Relaxed structures: Fm-3m HgF2(111) on Fm-3m CaO(100)

5 cells of HgF2(111) on 6 of CaO(100), with [1-21] along [011]; the film is strained by +3.8% and −0.1% in the plane and −2.6% along its normal. The learned potential PET-MAD placed the film on the substrate, for up to three pairs of terminations. DFT then relaxed up to 6 Å on each side of the interface, with the rest of the substrate held and the rest of the film rigid, and the same atoms of each slab alone.

The interface (48 Ca, 70 F, 35 Hg and 48 O atoms), relaxed in r2SCAN+rVV10:
201
Lattice="-6.7783 0 0 -3.3892 -10.1675 0 0 0 53.76" pbc="T T F"
Ca -8.472 -8.476 7.205
Ca -5.083 -8.476 7.205
O -6.779 -6.781 7.236
O -3.39 -6.781 7.236
Ca -8.472 -5.087 7.205
Ca -5.083 -5.087 7.205
O -6.779 -3.392 7.236
O -3.39 -3.392 7.236
Ca -5.083 -1.698 7.205
Ca -1.694 -1.698 7.205
O -3.39 -0.003 7.236
O -0.001 -0.003 7.236
O -8.474 -8.473 9.581
O -5.085 -8.473 9.581
Ca -6.778 -6.779 9.571
Ca -3.389 -6.779 9.571
O -5.085 -5.084 9.581
O -1.695 -5.084 9.581
Ca -6.778 -3.39 9.571
Ca -3.389 -3.39 9.571
O -5.085 -1.695 9.581
O -1.695 -1.695 9.581
Ca -6.778 -0.001 9.571
Ca -3.389 -0.001 9.571
Ca -8.473 -8.473 11.963
Ca -5.084 -8.473 11.963
O -6.778 -6.778 11.963
O -3.389 -6.778 11.963
Ca -5.084 -5.084 11.963
Ca -1.695 -5.084 11.963
O -6.778 -3.389 11.963
O -3.389 -3.389 11.963
Ca -5.084 -1.695 11.963
Ca -1.695 -1.695 11.963
O -3.389 0 11.963
O 0 0 11.963
O -8.473 -8.473 14.359
O -5.084 -8.473 14.359
Ca -6.778 -6.778 14.359
Ca -3.389 -6.778 14.359
O -5.084 -5.084 14.359
O -1.695 -5.084 14.359
Ca -6.778 -3.389 14.359
Ca -3.389 -3.389 14.359
O -5.084 -1.695 14.359
O -1.695 -1.695 14.359
Ca -3.389 0 14.359
Ca 0 0 14.359
Ca -8.473 -8.473 16.755
Ca -5.084 -8.473 16.755
O -6.778 -6.778 16.755
O -3.389 -6.778 16.755
Ca -5.084 -5.084 16.755
Ca -1.695 -5.084 16.755
O -6.778 -3.389 16.755
O -3.389 -3.389 16.755
Ca -5.084 -1.695 16.755
Ca -1.695 -1.695 16.755
O -3.389 0 16.755
O 0 0 16.755
O -8.473 -8.473 19.152
O -5.084 -8.473 19.152
Ca -6.778 -6.778 19.152
Ca -3.389 -6.778 19.152
O -5.084 -5.084 19.152
O -1.695 -5.084 19.152
Ca -6.778 -3.389 19.152
Ca -3.389 -3.389 19.152
O -5.084 -1.695 19.152
O -1.695 -1.695 19.152
Ca -3.389 0 19.152
Ca 0 0 19.152
Ca -8.472 -8.468 21.532
Ca -5.085 -8.472 21.532
O -6.793 -6.751 21.546
O -3.373 -6.761 21.537
Ca -8.474 -5.093 21.547
Ca -5.085 -5.08 21.545
Ca -5.085 -1.693 21.541
Ca -1.697 -1.683 21.55
O -3.373 -0.013 21.533
O -0.016 -0.021 21.542
O -6.832 -3.388 21.6
O -3.338 -3.389 21.558
O -8.461 -8.472 23.801
O -5.078 -8.465 23.806
O -5.052 -5.033 23.794
O -5.051 -1.734 23.786
Ca -10.131 -10.117 23.958
Ca -6.826 -10.108 23.965
Ca -6.736 -6.818 23.969
Ca -3.436 -6.838 23.97
Ca -6.705 -3.376 24.046
Ca -3.443 -3.382 23.958
O -1.722 -5.146 24.202
O -1.727 -1.639 24.181
F -6.354 -0.711 26.046
F -6.296 -6.043 26.074
F -6.556 -9.551 26.173
F -3.173 -7.441 26.166
F -3.189 -3.39 26.226
F -7.131 -3.375 26.345
Hg -1.826 -5.41 26.444
Hg -1.847 -1.387 26.465
Hg -8.695 -9.354 27.13
Hg -5.298 -7.64 27.122
Hg -5.159 -3.483 27.138
F -4.292 -9.463 27.842
F -7.667 -7.528 27.821
F -4.355 -1.373 27.849
F -4.228 -5.477 27.864
F -8.411 -5.084 28.647
F -1.762 -1.727 28.706
F -5.418 -3.436 29.413
F -8.754 -9.48 29.504
F -5.358 -7.526 29.499
Hg -7.66 -3.407 30.027
Hg -4.215 -9.577 30.091
Hg -7.597 -7.438 30.082
Hg -4.239 -5.447 30.082
Hg -4.201 -1.403 30.055
F -6.411 -9.697 30.807
F -3.013 -7.314 30.799
F -6.6 -5.439 30.837
F -3.104 -3.428 30.784
F -6.574 -1.408 30.821
F -4.198 -9.525 32.375
F -7.588 -7.492 32.375
F -4.198 -5.458 32.375
F -7.588 -3.425 32.375
F -4.198 -1.391 32.375
Hg -6.458 -9.525 33.154
Hg -3.069 -7.492 33.154
Hg -6.458 -5.458 33.154
Hg -3.069 -3.425 33.154
Hg -6.458 -1.391 33.154
F -8.717 -9.525 33.932
F -5.328 -7.492 33.932
F -1.939 -5.458 33.932
F -5.328 -3.425 33.932
F -1.939 -1.391 33.932
F -6.458 -9.525 35.489
F -3.069 -7.492 35.489
F -6.458 -5.458 35.489
F -3.069 -3.425 35.489
F -6.458 -1.391 35.489
Hg -8.717 -9.525 36.267
Hg -5.328 -7.492 36.267
Hg -1.939 -5.458 36.267
Hg -5.328 -3.425 36.267
Hg -1.939 -1.391 36.267
F -4.198 -9.525 37.045
F -7.588 -7.492 37.045
F -4.198 -5.458 37.045
F -7.588 -3.425 37.045
F -4.198 -1.391 37.045
F -8.717 -9.525 38.602
F -5.328 -7.492 38.602
F -1.939 -5.458 38.602
F -5.328 -3.425 38.602
F -1.939 -1.391 38.602
Hg -4.198 -9.525 39.381
Hg -7.588 -7.492 39.381
Hg -4.198 -5.458 39.381
Hg -7.588 -3.425 39.381
Hg -4.198 -1.391 39.381
F -6.458 -9.525 40.159
F -3.069 -7.492 40.159
F -6.458 -5.458 40.159
F -3.069 -3.425 40.159
F -6.458 -1.391 40.159
F -4.198 -9.525 41.716
F -7.588 -7.492 41.716
F -4.198 -5.458 41.716
F -7.588 -3.425 41.716
F -4.198 -1.391 41.716
Hg -6.44 -9.526 42.498
Hg -3.051 -7.493 42.498
Hg -6.44 -5.459 42.498
Hg -3.051 -3.426 42.498
Hg -6.44 -1.392 42.498
F -8.684 -9.525 43.24
F -5.295 -7.491 43.24
F -1.906 -5.458 43.24
F -5.295 -3.424 43.24
F -1.906 -1.391 43.24
F -6.438 -9.524 44.867
F -3.049 -7.49 44.867
F -6.438 -5.457 44.867
F -3.049 -3.423 44.867
F -6.438 -1.39 44.867
Hg -8.563 -9.526 45.656
Hg -5.174 -7.492 45.656
Hg -8.563 -5.459 45.656
Hg -5.174 -3.425 45.656
Hg -1.784 -1.392 45.656
F -3.858 -9.521 46.419
F -7.247 -7.487 46.419
F -3.858 -5.454 46.419
F -7.247 -3.421 46.419
F -3.858 -1.387 46.419

The strained slab of Fm-3m HgF2(111) alone (70 F and 35 Hg atoms), relaxed in r2SCAN+rVV10:
105
Lattice="-6.7783 0 0 -3.3892 -10.1675 0 0 0 33.6" pbc="T T F"
F -6.619 -9.536 6.682
F -3.334 -7.709 6.727
F -6.845 -5.781 6.696
F -3.458 -3.113 6.686
F -6.722 -1.153 6.736
Hg -2.062 -5.625 7.439
Hg -5.455 -3.251 7.435
Hg -8.894 -9.513 7.524
Hg -5.498 -7.587 7.455
Hg -2.113 -1.314 7.457
F -4.134 -5.45 7.988
F -7.524 -3.432 8.002
F -4.442 -9.534 8.405
F -7.742 -7.646 8.356
F -4.361 -1.227 8.356
F -5.388 -7.338 9.801
F -2 -5.397 9.806
F -5.397 -3.493 9.816
F -2.003 -1.554 9.805
F -8.832 -9.522 9.967
Hg -4.257 -9.528 10.642
Hg -7.642 -7.479 10.638
Hg -4.253 -5.435 10.567
Hg -7.645 -3.451 10.57
Hg -4.263 -1.402 10.637
F -6.465 -9.523 11.358
F -3.139 -7.433 11.384
F -6.543 -5.439 11.38
F -3.161 -3.443 11.384
F -6.524 -1.445 11.382
F -4.225 -9.525 12.928
F -7.614 -7.491 12.928
F -4.225 -5.458 12.928
F -7.614 -3.424 12.928
F -4.225 -1.391 12.928
Hg -6.484 -9.525 13.707
Hg -3.095 -7.491 13.707
Hg -6.484 -5.458 13.707
Hg -3.095 -3.424 13.707
Hg -6.484 -1.391 13.707
F -8.744 -9.525 14.485
F -5.354 -7.491 14.485
F -1.965 -5.458 14.485
F -5.354 -3.424 14.485
F -1.965 -1.391 14.485
F -6.484 -9.525 16.042
F -3.095 -7.491 16.042
F -6.484 -5.458 16.042
F -3.095 -3.424 16.042
F -6.484 -1.391 16.042
Hg -8.744 -9.525 16.82
Hg -5.354 -7.491 16.82
Hg -1.965 -5.458 16.82
Hg -5.354 -3.424 16.82
Hg -1.965 -1.391 16.82
F -4.225 -9.525 17.599
F -7.614 -7.491 17.599
F -4.225 -5.458 17.599
F -7.614 -3.424 17.599
F -4.225 -1.391 17.599
F -8.744 -9.525 19.156
F -5.354 -7.491 19.156
F -1.965 -5.458 19.156
F -5.354 -3.424 19.156
F -1.965 -1.391 19.156
Hg -4.225 -9.525 19.934
Hg -7.614 -7.491 19.934
Hg -4.225 -5.458 19.934
Hg -7.614 -3.424 19.934
Hg -4.225 -1.391 19.934
F -6.484 -9.525 20.712
F -3.095 -7.491 20.712
F -6.484 -5.458 20.712
F -3.095 -3.424 20.712
F -6.484 -1.391 20.712
F -4.225 -9.525 22.269
F -7.614 -7.491 22.269
F -4.225 -5.458 22.269
F -7.614 -3.424 22.269
F -4.225 -1.391 22.269
Hg -6.466 -9.526 23.052
Hg -3.077 -7.492 23.052
Hg -6.466 -5.459 23.052
Hg -3.077 -3.425 23.052
Hg -6.466 -1.392 23.052
F -8.711 -9.524 23.794
F -5.322 -7.49 23.794
F -1.932 -5.457 23.794
F -5.322 -3.423 23.794
F -1.932 -1.39 23.794
F -6.465 -9.523 25.421
F -3.076 -7.49 25.421
F -6.465 -5.456 25.421
F -3.076 -3.423 25.421
F -6.465 -1.389 25.421
Hg -8.589 -9.525 26.209
Hg -5.2 -7.492 26.209
Hg -8.589 -5.458 26.209
Hg -5.2 -3.425 26.209
Hg -1.811 -1.391 26.209
F -3.885 -9.52 26.973
F -7.274 -7.487 26.973
F -3.885 -5.453 26.973
F -7.274 -3.42 26.973
F -3.885 -1.386 26.973
